Relaxed structures from a DFT study of the reaction O-Hf(NEtMe)3* + H2Se → O-Hf(NEtMe)2(SeH)* + HNEtMe (co-reactant's ligand exchange; following O-H* + Hf(NEtMe)4 → O-Hf(NEtMe)3* + HNEtMe; the grafted Hf is bonded to one O and one OH of the surface) on α-cristobalite SiO2(101) with 4.9 single silanols per nm²

They can include metastable forms and reference structures, such as a clean host or a free molecule. Learned potentials proposed many of the starting structures, and made any amorphous part.

A slab (C9H41HfN3O64SeSi32), relaxed in r2SCAN+rVV10 with the first 40 atoms held:
151
Lattice="12.8567 0 0 -2.0524 12.6918 0 0 0 27.5" pbc="T T F"
H 7.08 2.814 6
H 3.353 5.987 6
H -0.375 9.16 6
H 8.755 12.333 6
H 1.73 0.184 6.474
H 10.859 3.357 6.474
H 7.132 6.53 6.474
H 3.405 9.703 6.474
O 5.86 1.102 7.332
O 2.133 4.275 7.332
O 11.262 7.448 7.332
O 7.535 10.621 7.332
Si 6.589 2.542 7.355
Si 2.862 5.715 7.355
Si -0.866 8.888 7.355
Si 8.264 12.061 7.355
Si 2.254 0.295 7.843
O 9.267 0.518 7.773
Si 11.383 3.467 7.843
O 5.539 3.691 7.773
Si 7.656 6.64 7.843
O 1.812 6.864 7.773
Si 3.929 9.813 7.843
O 10.941 10.037 7.773
O 0 2.816 7.898
O 9.129 5.989 7.898
O 5.402 9.162 7.898
O 1.675 12.335 7.898
Si 5.232 0.017 8.345
O 2.383 1.84 8.29
Si 1.505 3.19 8.345
O 11.512 5.013 8.29
Si 10.634 6.363 8.345
O 7.785 8.186 8.29
Si 6.907 9.536 8.345
O 4.058 11.358 8.29
O 7.806 2.577 8.414
O 4.078 5.75 8.414
O 0.351 8.923 8.414
O 9.481 12.096 8.414
Si 9.107 1.721 8.85
Si 5.379 4.891 8.849
O 10.407 2.678 8.864
O 6.679 5.85 8.862
Si 1.651 8.063 8.852
O 2.952 9.02 8.862
Si 10.784 11.238 8.853
O -0.777 12.199 8.862
O 5.215 0.691 9.808
O 1.517 3.824 9.827
O 10.657 7.007 9.823
O 6.893 10.182 9.829
O 5.204 4.293 10.338
O 1.468 7.455 10.337
O 8.94 1.145 10.354
O 10.617 10.66 10.352
Si 4.523 0.463 11.247
O 9.175 5.367 11.237
O 1.696 11.738 11.22
O 0.035 2.201 11.272
Si 0.845 3.608 11.273
Si 9.976 6.774 11.259
O 5.439 8.558 11.286
Si 6.238 9.961 11.287
O 3.536 1.683 11.616
O -0.164 4.833 11.587
O 8.96 7.987 11.581
O 5.24 11.177 11.66
Si 9.406 1.385 11.885
Si 5.665 4.539 11.87
Si 1.936 7.711 11.868
Si -1.759 10.881 11.887
O 10.858 0.757 12.196
O 9.526 2.953 12.24
O 7.132 3.922 12.156
O 5.799 6.114 12.185
O 3.396 7.081 12.151
O 2.067 9.283 12.165
O -0.298 10.276 12.172
O -1.67 12.452 12.248
O 5.723 0.492 12.335
Si 12.417 1.137 12.403
O 1.987 3.629 12.413
Si 8.676 4.319 12.375
O 11.124 6.794 12.398
Si 4.942 7.467 12.386
O 7.424 9.977 12.392
Si 1.265 10.674 12.385
Si -0.393 5.95 12.739
Si 8.748 9.112 12.724
Si 4.985 12.355 12.735
O 8.33 0.631 12.836
Si 3.327 2.792 12.794
O 4.599 3.799 12.828
O 0.866 6.96 12.829
O 10.013 10.108 12.816
O 8.916 4.992 13.842
O 1.647 11.302 13.795
O -0.204 1.78 13.881
O 5.165 8.056 13.882
H 0.703 1.745 14.219
H 6.13 1.841 14.236
O 3.023 2.129 14.224
H 9.828 4.959 14.164
O -0.736 5.229 14.161
H 6.08 8.169 14.168
O 8.422 8.397 14.158
O 4.603 11.774 14.223
H 8.784 7.516 14.305
H -0.284 4.403 14.362
H 8.117 11.974 14.528
H 2.895 8.984 14.753
H 5.35 11.493 14.793
H 3.735 1.76 14.852
H -0.914 10.237 15.045
H -0.239 12.638 14.982
H 10.553 11.327 15.136
C 6.046 1.985 15.311
H 5.845 3.052 15.466
Hf 2.508 11.818 15.528
H 2.514 7.592 15.747
C 2.553 8.681 15.746
H 7.932 10.224 15.658
C -1.413 10.986 15.664
H 7.023 1.763 15.765
Se 7.5 11.618 15.811
N 4.975 1.162 15.876
H 1.536 9.055 15.904
C -0.476 12.157 15.935
H 1.055 0.221 16.547
H 11.113 10.507 16.587
N 0.772 11.773 16.581
H 3.87 3.551 16.709
H 4.496 8.75 16.672
C 3.499 9.198 16.817
N 3.593 10.645 16.79
H 2.654 2.299 16.973
C 4.679 1.608 17.254
C 3.609 2.69 17.327
H 5.61 1.972 17.711
H 3.154 8.865 17.81
H 5.434 10.718 17.83
H 4.545 12.245 17.772
H 4.354 0.758 17.861
C 4.426 11.161 17.852
C 0.586 11.39 17.964
H -0.082 10.526 18.079
H 3.481 3.035 18.355
H 1.544 11.123 18.413
H 0.152 12.214 18.553
H 4.007 10.942 18.848

A slab (C9H41HfN3O64SeSi32), relaxed in r2SCAN+rVV10 with the first 40 atoms held:
151
Lattice="12.8567 0 0 -2.0524 12.6918 0 0 0 27.5" pbc="T T F"
H 7.08 2.814 6
H 3.353 5.987 6
H -0.375 9.16 6
H 8.755 12.333 6
H 1.73 0.184 6.474
H 10.859 3.357 6.474
H 7.132 6.53 6.474
H 3.405 9.703 6.474
O 5.86 1.102 7.332
O 2.133 4.275 7.332
O 11.262 7.448 7.332
O 7.535 10.621 7.332
Si 6.589 2.542 7.355
Si 2.862 5.715 7.355
Si -0.866 8.888 7.355
Si 8.264 12.061 7.355
Si 2.254 0.295 7.843
O 9.267 0.518 7.773
Si 11.383 3.467 7.843
O 5.539 3.691 7.773
Si 7.656 6.64 7.843
O 1.812 6.864 7.773
Si 3.929 9.813 7.843
O 10.941 10.037 7.773
O 0 2.816 7.898
O 9.129 5.989 7.898
O 5.402 9.162 7.898
O 1.675 12.335 7.898
Si 5.232 0.017 8.345
O 2.383 1.84 8.29
Si 1.505 3.19 8.345
O 11.512 5.013 8.29
Si 10.634 6.363 8.345
O 7.785 8.186 8.29
Si 6.907 9.536 8.345
O 4.058 11.358 8.29
O 7.806 2.577 8.414
O 4.078 5.75 8.414
O 0.351 8.923 8.414
O 9.481 12.096 8.414
Si 5.379 4.891 8.85
Si 9.107 1.719 8.851
O 10.406 2.677 8.864
O 6.679 5.85 8.862
Si 1.651 8.063 8.852
O 2.952 9.021 8.862
Si 10.784 11.239 8.852
O -0.777 12.199 8.862
O 5.217 0.693 9.807
O 1.518 3.828 9.825
O 10.652 7.002 9.826
O 6.893 10.188 9.825
O 5.205 4.293 10.339
O 1.474 7.459 10.339
O 8.938 1.136 10.352
O 10.616 10.659 10.35
Si 4.527 0.469 11.247
O 1.701 11.743 11.223
O 0.035 2.208 11.269
Si 0.844 3.614 11.27
O 9.177 5.368 11.259
Si 9.977 6.776 11.268
O 5.448 8.555 11.281
Si 6.238 9.964 11.28
O 3.539 1.688 11.618
O -0.162 4.841 11.584
O 8.965 7.993 11.593
O 5.231 11.172 11.656
Si 9.408 1.372 11.885
Si 5.669 4.539 11.871
Si 1.943 7.717 11.87
Si -1.755 10.886 11.881
O 10.864 0.751 12.188
O 9.524 2.941 12.233
O 7.132 3.917 12.159
O 5.804 6.114 12.185
O 3.403 7.09 12.158
O 2.071 9.29 12.169
O -0.296 10.276 12.166
O -1.658 12.458 12.236
O 5.729 0.5 12.335
Si 12.419 1.138 12.396
O 1.987 3.637 12.409
Si 8.678 4.308 12.385
O 11.129 6.802 12.404
Si 4.953 7.47 12.386
O 7.426 9.992 12.38
Si 1.266 10.679 12.385
Si -0.387 5.956 12.739
Si 8.748 9.129 12.723
Si 4.984 12.349 12.733
O 8.337 0.612 12.839
Si 3.326 2.801 12.791
O 4.599 3.805 12.83
O 0.873 6.965 12.83
O 10.018 10.12 12.816
O 1.635 11.31 13.796
O -0.199 1.777 13.876
O 8.915 4.952 13.862
O 5.185 8.064 13.879
H 0.713 1.758 14.203
H 6.133 1.825 14.238
O 3.016 2.142 14.222
H 9.831 4.937 14.173
O -0.725 5.233 14.161
H 6.103 8.161 14.166
O 8.393 8.45 14.165
O 4.583 11.762 14.214
H -0.269 4.409 14.361
H 8.854 7.642 14.412
H 2.925 9.005 14.741
H 8.112 11.55 14.699
H 3.726 1.771 14.848
H 5.299 11.356 14.751
H 1.846 0.01 14.993
H -0.984 10.329 15.043
H 10.537 11.486 15.116
C 6.045 1.979 15.311
H 5.853 3.048 15.456
Hf 2.498 11.824 15.529
H 2.553 7.598 15.715
C 2.576 8.688 15.727
C -1.455 11.1 15.658
H 7.018 1.753 15.771
N 4.967 1.167 15.88
H 1.552 9.045 15.878
Se 7.362 11.071 15.866
C -0.466 12.223 15.942
H 7.089 12.452 16.28
H 1.098 0.305 16.56
H 11.032 10.635 16.573
N 0.764 11.781 16.586
H 3.931 3.597 16.686
H 4.506 8.769 16.681
C 3.503 9.205 16.814
N 3.581 10.654 16.797
H 2.67 2.391 16.951
C 4.668 1.63 17.251
C 3.637 2.749 17.308
H 5.605 1.964 17.719
H 3.145 8.863 17.8
H 4.484 12.26 17.813
H 4.306 0.794 17.855
H 5.387 10.737 17.899
C 4.375 11.174 17.886
H -0.125 10.515 18.044
C 0.559 11.37 17.956
H 3.515 3.106 18.334
H 1.507 11.075 18.407
H 0.132 12.187 18.561
H 3.929 10.949 18.868

A slab (C9H41HfN3O64SeSi32), relaxed in r2SCAN+rVV10 with the first 40 atoms held:
151
Lattice="12.8567 0 0 -2.0524 12.6918 0 0 0 27.5" pbc="T T F"
H 7.08 2.814 6
H 3.353 5.987 6
H -0.375 9.16 6
H 8.755 12.333 6
H 1.73 0.184 6.474
H 10.859 3.357 6.474
H 7.132 6.53 6.474
H 3.405 9.703 6.474
O 5.86 1.102 7.332
O 2.133 4.275 7.332
O 11.262 7.448 7.332
O 7.535 10.621 7.332
Si 6.589 2.542 7.355
Si 2.862 5.715 7.355
Si -0.866 8.888 7.355
Si 8.264 12.061 7.355
Si 2.254 0.295 7.843
O 9.267 0.518 7.773
Si 11.383 3.467 7.843
O 5.539 3.691 7.773
Si 7.656 6.64 7.843
O 1.812 6.864 7.773
Si 3.929 9.813 7.843
O 10.941 10.037 7.773
O 0 2.816 7.898
O 9.129 5.989 7.898
O 5.402 9.162 7.898
O 1.675 12.335 7.898
Si 5.232 0.017 8.345
O 2.383 1.84 8.29
Si 1.505 3.19 8.345
O 11.512 5.013 8.29
Si 10.634 6.363 8.345
O 7.785 8.186 8.29
Si 6.907 9.536 8.345
O 4.058 11.358 8.29
O 7.806 2.577 8.414
O 4.078 5.75 8.414
O 0.351 8.923 8.414
O 9.481 12.096 8.414
Si 5.377 4.892 8.85
Si 1.647 8.062 8.848
Si 9.107 1.721 8.851
O 10.407 2.677 8.864
O 6.679 5.849 8.864
O 2.953 9.015 8.865
Si 10.786 11.239 8.851
O -0.776 12.201 8.861
O 5.228 0.687 9.81
O 1.534 3.825 9.826
O 10.654 7.001 9.825
O 6.901 10.158 9.841
O 5.188 4.31 10.344
O 1.422 7.454 10.325
O 8.941 1.146 10.356
O 10.633 10.662 10.35
O 0.067 2.168 11.242
O 9.213 5.334 11.248
O 1.77 11.674 11.21
Si 4.562 0.419 11.253
Si 0.87 3.577 11.269
Si 10.001 6.75 11.274
O 5.489 8.512 11.315
Si 6.289 9.918 11.316
O 3.548 1.609 11.644
O -0.148 4.786 11.6
O 8.979 7.949 11.623
O 5.278 11.122 11.699
Si 1.935 7.66 11.844
Si 9.426 1.365 11.886
Si 5.669 4.506 11.876
Si -1.72 10.875 11.877
O 3.398 6.994 12.029
O 7.142 3.887 12.106
O -0.257 10.26 12.142
O 10.886 0.736 12.164
O 2.097 9.221 12.193
O 5.766 0.456 12.335
O 9.538 2.928 12.268
O 5.789 6.068 12.273
O -1.625 12.444 12.253
Si 12.442 1.119 12.383
O 2.014 3.582 12.407
Si 8.679 4.292 12.373
O 11.166 6.765 12.393
Si 4.918 7.425 12.365
O 7.478 9.93 12.408
Si 1.309 10.627 12.376
O 8.368 0.593 12.842
Si 3.343 2.738 12.802
O 4.623 3.734 12.83
Si -0.371 5.904 12.751
O 0.901 6.902 12.835
Si 8.818 9.09 12.764
O 10.061 10.114 12.811
Si 5.024 12.318 12.751
O 8.834 4.968 13.847
O 5.092 8.116 13.827
O 1.684 11.261 13.787
O -0.195 1.787 13.854
H 0.702 1.732 14.214
H 6.148 1.822 14.238
O 3.035 2.098 14.243
H 9.736 5.046 14.184
O -0.702 5.183 14.174
O 8.709 8.426 14.242
O 4.633 11.761 14.248
H -0.353 4.295 14.308
H 8.346 7.536 14.295
H 4.697 7.692 14.591
H 8.121 11.948 14.559
H 2.763 8.879 14.806
H 5.384 11.463 14.808
H 3.748 1.731 14.864
H -0.872 10.158 15.035
H -0.246 12.569 14.953
H 10.569 11.209 15.145
C 6.079 1.951 15.316
H 5.884 3.017 15.489
H 7.888 10.113 15.532
Hf 2.53 11.79 15.518
C -1.379 10.897 15.66
H 7.061 1.72 15.754
C 2.452 8.607 15.819
Se 7.521 11.507 15.823
N 5.012 1.125 15.884
H 2.372 7.518 15.863
C -0.47 12.093 15.913
H 1.451 9.014 15.985
H 1.045 0.152 16.517
H -1.684 10.411 16.589
N 0.788 11.745 16.563
H 3.885 3.492 16.728
H 4.419 8.65 16.73
N 3.579 10.571 16.775
C 3.433 9.135 16.856
H 2.686 2.227 17.006
C 4.721 1.56 17.265
C 3.64 2.629 17.351
H 5.651 1.93 17.718
H 4.597 12.165 17.7
H 5.428 10.609 17.806
C 4.438 11.089 17.818
H 4.41 0.705 17.872
H 3.089 8.845 17.863
C 0.607 11.376 17.95
H -0.033 10.492 18.074
H 3.519 2.974 18.38
H 1.57 11.146 18.41
H 0.142 12.193 18.525
H 4.014 10.922 18.822

A slab (C9H41HfN3O64SeSi32), relaxed in r2SCAN+rVV10 with the first 40 atoms held:
151
Lattice="12.8567 0 0 -2.0524 12.6918 0 0 0 27.5" pbc="T T F"
H 7.08 2.814 6
H 3.353 5.987 6
H -0.375 9.16 6
H 8.755 12.333 6
H 1.73 0.184 6.474
H 10.859 3.357 6.474
H 7.132 6.53 6.474
H 3.405 9.703 6.474
O 5.86 1.102 7.332
O 2.133 4.275 7.332
O 11.262 7.448 7.332
O 7.535 10.621 7.332
Si 6.589 2.542 7.355
Si 2.862 5.715 7.355
Si -0.866 8.888 7.355
Si 8.264 12.061 7.355
Si 2.254 0.294 7.843
O 9.266 0.518 7.774
Si 11.383 3.467 7.843
O 5.539 3.691 7.774
Si 7.656 6.64 7.843
O 1.812 6.864 7.774
Si 3.929 9.813 7.843
O 10.942 10.037 7.774
O 0 2.816 7.898
O 9.129 5.989 7.898
O 5.402 9.162 7.898
O 1.675 12.335 7.898
Si 5.232 0.017 8.345
O 2.383 1.84 8.29
Si 1.505 3.19 8.345
O 11.512 5.013 8.29
Si 10.634 6.363 8.345
O 7.785 8.186 8.29
Si 6.907 9.536 8.345
O 4.058 11.358 8.29
O 7.806 2.577 8.414
O 4.078 5.75 8.414
O 0.351 8.923 8.414
O 9.48 12.096 8.414
Si 5.378 4.891 8.85
Si 9.108 1.72 8.85
O 10.407 2.678 8.864
O 6.678 5.85 8.863
Si 1.651 8.063 8.852
O 2.952 9.021 8.863
Si 10.784 11.238 8.853
O -0.777 12.2 8.862
O 5.216 0.691 9.808
O 1.516 3.825 9.827
O 10.657 7.007 9.823
O 6.894 10.183 9.829
O 5.203 4.292 10.339
O 1.47 7.456 10.337
O 8.942 1.142 10.354
O 10.616 10.658 10.351
Si 4.523 0.467 11.247
O 9.172 5.372 11.241
O 1.693 11.743 11.222
O 0.033 2.208 11.276
Si 0.844 3.613 11.274
Si 9.975 6.778 11.259
O 5.439 8.561 11.285
Si 6.238 9.964 11.285
O 3.538 1.688 11.616
O -0.161 4.84 11.588
O 8.962 7.993 11.582
O 5.24 11.18 11.658
Si 9.407 1.386 11.885
Si 5.665 4.54 11.87
Si 1.938 7.716 11.868
Si -1.759 10.883 11.885
O 10.859 0.759 12.203
O 9.526 2.955 12.235
O 7.131 3.924 12.159
O 5.799 6.116 12.182
O 3.397 7.086 12.157
O 2.069 9.289 12.161
O -0.299 10.276 12.172
O -1.667 12.455 12.238
O 5.723 0.494 12.336
Si 12.418 1.138 12.404
O 1.988 3.635 12.412
Si 8.676 4.32 12.376
O 11.123 6.799 12.399
Si 4.945 7.47 12.386
O 7.422 9.981 12.391
Si 1.264 10.678 12.385
Si -0.392 5.958 12.739
Si 8.748 9.118 12.724
Si 4.986 12.358 12.734
O 8.329 0.634 12.836
Si 3.327 2.797 12.793
O 4.6 3.803 12.831
O 0.866 6.968 12.829
O 10.013 10.115 12.817
O 8.917 4.986 13.846
O 1.647 11.303 13.795
O -0.196 1.771 13.884
O 5.174 8.058 13.882
H 0.716 1.75 14.211
H 6.127 1.817 14.247
O 3.018 2.134 14.223
H 9.83 4.953 14.165
O -0.735 5.24 14.163
H 6.091 8.167 14.164
O 8.419 8.405 14.158
O 4.605 11.774 14.221
H 8.8 7.533 14.317
H -0.265 4.429 14.379
H 8.122 11.996 14.539
H 2.901 8.975 14.741
H 3.724 1.757 14.848
H 5.354 11.495 14.791
H -0.917 10.259 15.022
H -0.215 12.657 15.025
H 10.566 11.369 15.125
C 6.041 1.963 15.322
H 5.849 3.032 15.475
Hf 2.511 11.802 15.532
H 2.546 7.569 15.726
C 2.572 8.659 15.735
H 7.936 10.234 15.651
C -1.412 11 15.654
H 7.014 1.734 15.781
Se 7.501 11.626 15.817
N 4.962 1.149 15.887
H 1.553 9.02 15.906
C -0.459 12.149 15.964
H 1.082 0.2 16.598
H 4.521 8.738 16.645
H 11.097 10.504 16.561
N 0.785 11.729 16.597
H 3.975 3.599 16.698
C 3.523 9.177 16.801
N 3.606 10.625 16.782
H 2.684 2.422 16.948
C 4.662 1.611 17.258
C 3.656 2.754 17.313
H 5.602 1.921 17.736
H 3.187 8.836 17.794
H 5.446 10.714 17.825
C 4.431 11.143 17.85
H 4.534 12.23 17.779
H 4.274 0.779 17.852
H -0.068 10.415 18.037
C 0.592 11.29 17.962
H 3.536 3.109 18.339
H 1.549 11.015 18.408
H 0.143 12.084 18.579
H 4.014 10.909 18.843

A slab (C6H32HfN2O64SeSi32), relaxed in r2SCAN+rVV10 with the first 40 atoms held:
138
Lattice="12.8567 0 0 -2.0524 12.6918 0 0 0 27.5" pbc="T T F"
H 7.08 2.814 6
H 3.353 5.987 6
H -0.375 9.16 6
H 8.755 12.333 6
H 1.73 0.184 6.474
H 10.859 3.357 6.474
H 7.132 6.53 6.474
H 3.405 9.703 6.474
O 5.86 1.102 7.332
O 2.133 4.275 7.332
O 11.262 7.448 7.332
O 7.535 10.621 7.332
Si 6.589 2.542 7.355
Si 2.862 5.715 7.355
Si -0.866 8.888 7.355
Si 8.264 12.061 7.355
Si 2.254 0.295 7.843
O 9.267 0.518 7.773
Si 11.383 3.467 7.843
O 5.539 3.691 7.773
Si 7.656 6.64 7.843
O 1.812 6.864 7.773
Si 3.929 9.813 7.843
O 10.941 10.037 7.773
O 0 2.816 7.898
O 9.129 5.989 7.898
O 5.402 9.162 7.898
O 1.675 12.335 7.898
Si 5.232 0.017 8.345
O 2.383 1.84 8.29
Si 1.505 3.19 8.345
O 11.512 5.013 8.29
Si 10.634 6.363 8.345
O 7.785 8.186 8.29
Si 6.907 9.536 8.345
O 4.058 11.358 8.29
O 7.806 2.577 8.414
O 4.078 5.75 8.414
O 0.351 8.923 8.414
O 9.481 12.096 8.414
Si 1.651 8.063 8.847
Si 9.107 1.719 8.855
O 10.407 2.676 8.864
Si 5.379 4.894 8.853
O 6.68 5.849 8.862
O 2.951 9.022 8.863
Si 10.781 11.237 8.856
O -0.776 12.195 8.862
O 5.214 0.657 9.83
O 1.51 3.84 9.817
O 10.653 7.007 9.823
O 6.935 10.191 9.818
O 1.465 7.442 10.325
O 8.928 1.152 10.362
O 5.198 4.333 10.357
O 10.6 10.663 10.356
O 9.192 5.352 11.241
O 5.439 8.545 11.204
Si 6.248 9.946 11.248
Si 4.543 0.46 11.287
O 0.063 2.179 11.253
Si 0.832 3.606 11.255
Si 9.975 6.771 11.262
O 1.68 11.753 11.298
O 3.575 1.701 11.643
O -0.199 4.808 11.577
O 8.953 7.979 11.586
O 5.234 11.16 11.579
Si 9.394 1.369 11.901
Si 5.665 4.573 11.891
Si 1.927 7.696 11.854
Si 11.067 10.87 11.897
O 3.4 7.099 12.142
O 10.862 0.769 12.177
O 7.127 3.95 12.161
O 5.8 6.146 12.242
O 2.044 9.27 12.154
O -0.329 10.252 12.169
O 9.492 2.934 12.28
O -1.68 12.439 12.265
O 5.743 0.466 12.383
Si 12.419 1.134 12.395
O 1.991 3.663 12.375
Si 8.675 4.322 12.388
O 11.127 6.797 12.397
Si 4.942 7.506 12.354
O 7.394 9.957 12.389
Si 1.227 10.646 12.407
Si -0.403 5.93 12.731
Si 8.723 9.098 12.739
Si 5.002 12.29 12.708
O 8.333 0.574 12.842
Si 3.324 2.838 12.781
O 4.598 3.835 12.849
O 0.87 6.924 12.808
O 9.989 10.097 12.83
O 8.913 5.016 13.845
O 5.18 8.225 13.803
O -0.188 1.809 13.858
O 1.579 11.196 13.862
H 6.084 8.168 14.145
O 4.663 11.519 14.133
H 0.725 1.792 14.183
O 2.954 2.205 14.218
H 9.817 4.968 14.186
O -0.735 5.21 14.155
O 8.368 8.369 14.152
H 4.971 10.602 14.216
H -0.332 4.352 14.325
H 8.733 7.49 14.305
H 2.133 8.432 14.722
H 3.682 1.937 14.826
H -0.944 10.554 15.123
H 6.454 1.447 15.206
H 2.131 0.119 15.41
Hf 2.61 11.474 15.531
H 10.703 11.79 15.501
C 1.991 8.234 15.787
H 1.736 7.179 15.894
C -1.295 11.242 15.896
H 1.14 8.826 16.133
Se 5.378 1.237 16.184
H 4.072 7.923 16.208
C -0.181 12.207 16.286
N 3.64 9.962 16.388
C 3.255 8.571 16.555
H 5.733 9.656 16.55
H -1.641 10.653 16.747
N 1.031 11.546 16.771
H 5.186 11.305 16.906
H 1.512 0.222 17.049
C 4.924 10.248 17.007
H 3.116 8.352 17.626
H 4.914 10.013 18.08
H 0.104 10.223 18.146
C 0.886 10.991 18.101
H 1.823 10.533 18.419
H 0.623 11.771 18.828

A slab (C6H32HfN2O64SeSi32), relaxed in r2SCAN+rVV10 with the first 40 atoms held:
138
Lattice="12.8567 0 0 -2.0524 12.6918 0 0 0 27.5" pbc="T T F"
H 7.08 2.814 6
H 3.353 5.987 6
H -0.375 9.16 6
H 8.755 12.333 6
H 1.73 0.184 6.474
H 10.859 3.357 6.474
H 7.132 6.53 6.474
H 3.405 9.703 6.474
O 5.86 1.102 7.332
O 2.133 4.275 7.332
O 11.262 7.448 7.332
O 7.535 10.621 7.332
Si 6.589 2.542 7.355
Si 2.862 5.715 7.355
Si -0.866 8.888 7.355
Si 8.264 12.061 7.355
Si 2.254 0.295 7.843
O 9.267 0.518 7.773
Si 11.383 3.467 7.843
O 5.539 3.691 7.773
Si 7.656 6.64 7.843
O 1.812 6.864 7.773
Si 3.929 9.813 7.843
O 10.941 10.037 7.773
O 0 2.816 7.898
O 9.129 5.989 7.898
O 5.402 9.162 7.898
O 1.675 12.335 7.898
Si 5.232 0.017 8.345
O 2.383 1.84 8.29
Si 1.505 3.19 8.345
O 11.512 5.013 8.29
Si 10.634 6.363 8.345
O 7.785 8.186 8.29
Si 6.907 9.536 8.345
O 4.058 11.358 8.29
O 7.806 2.577 8.414
O 4.078 5.75 8.414
O 0.351 8.923 8.414
O 9.481 12.096 8.414
Si 1.651 8.063 8.847
Si 9.107 1.719 8.855
O 10.407 2.676 8.864
Si 5.379 4.894 8.853
O 6.68 5.849 8.862
O 2.951 9.022 8.863
Si 10.781 11.237 8.856
O -0.776 12.195 8.862
O 5.215 0.658 9.829
O 1.509 3.842 9.816
O 10.651 7.008 9.823
O 6.934 10.191 9.818
O 1.466 7.444 10.326
O 8.931 1.151 10.361
O 5.199 4.334 10.358
O 10.6 10.661 10.355
O 9.181 5.364 11.245
O 5.438 8.55 11.212
Si 6.247 9.951 11.25
Si 4.541 0.466 11.284
O 0.056 2.189 11.253
Si 0.829 3.614 11.254
Si 9.971 6.779 11.262
O 1.679 11.759 11.299
O 3.573 1.707 11.635
O -0.199 4.82 11.574
O 8.956 7.993 11.584
O 5.234 11.168 11.579
Si 9.396 1.375 11.9
Si 5.662 4.575 11.893
Si 1.926 7.702 11.856
Si 11.069 10.876 11.895
O 3.398 7.104 12.146
O 10.863 0.776 12.184
O 7.123 3.953 12.168
O 5.796 6.148 12.242
O 2.044 9.277 12.152
O -0.328 10.259 12.171
O 9.492 2.942 12.269
O -1.678 12.447 12.253
O 5.74 0.473 12.381
Si 12.42 1.141 12.396
O 1.987 3.669 12.373
Si 8.673 4.327 12.39
O 11.123 6.803 12.398
Si 4.94 7.509 12.359
O 7.394 9.967 12.389
Si 1.227 10.652 12.408
Si -0.406 5.939 12.731
Si 8.724 9.109 12.738
Si 5.002 12.299 12.705
O 8.331 0.584 12.84
Si 3.318 2.84 12.777
O 0.867 6.933 12.81
O 9.99 10.108 12.833
O 4.593 3.835 12.85
O 8.916 5.011 13.85
O 5.178 8.223 13.81
O -0.175 1.809 13.859
O 1.585 11.203 13.863
H 6.084 8.168 14.15
O 4.662 11.532 14.132
H 0.742 1.797 14.174
O 2.943 2.195 14.208
H 9.823 4.965 14.184
O -0.739 5.218 14.154
O 8.365 8.379 14.151
H 4.974 10.618 14.223
H -0.315 4.373 14.338
H 8.747 7.51 14.315
H 2.204 8.44 14.712
H 3.675 1.929 14.813
H 6.48 1.485 15.156
H -0.082 12.523 15.271
Hf 2.618 11.515 15.522
C 2.023 8.27 15.775
H 1.757 7.219 15.9
Se 5.405 1.282 16.138
H 1.163 8.874 16.078
H 4.092 7.974 16.262
C -0.184 12.282 16.335
N 3.639 10.012 16.406
H -1.013 11.56 16.409
C 3.261 8.62 16.577
H 5.731 9.726 16.621
H 0.6 1.303 16.683
N 1.05 11.636 16.78
H 5.161 11.375 16.939
H 2.313 1.591 17.038
C 1.506 0.858 17.101
C 4.907 10.317 17.05
H 3.092 8.411 17.646
H 4.874 10.099 18.126
C 0.955 11.108 18.128
H 1.313 0.651 18.154
H 0.07 10.464 18.233
H 1.841 10.516 18.359
H 0.877 11.899 18.883
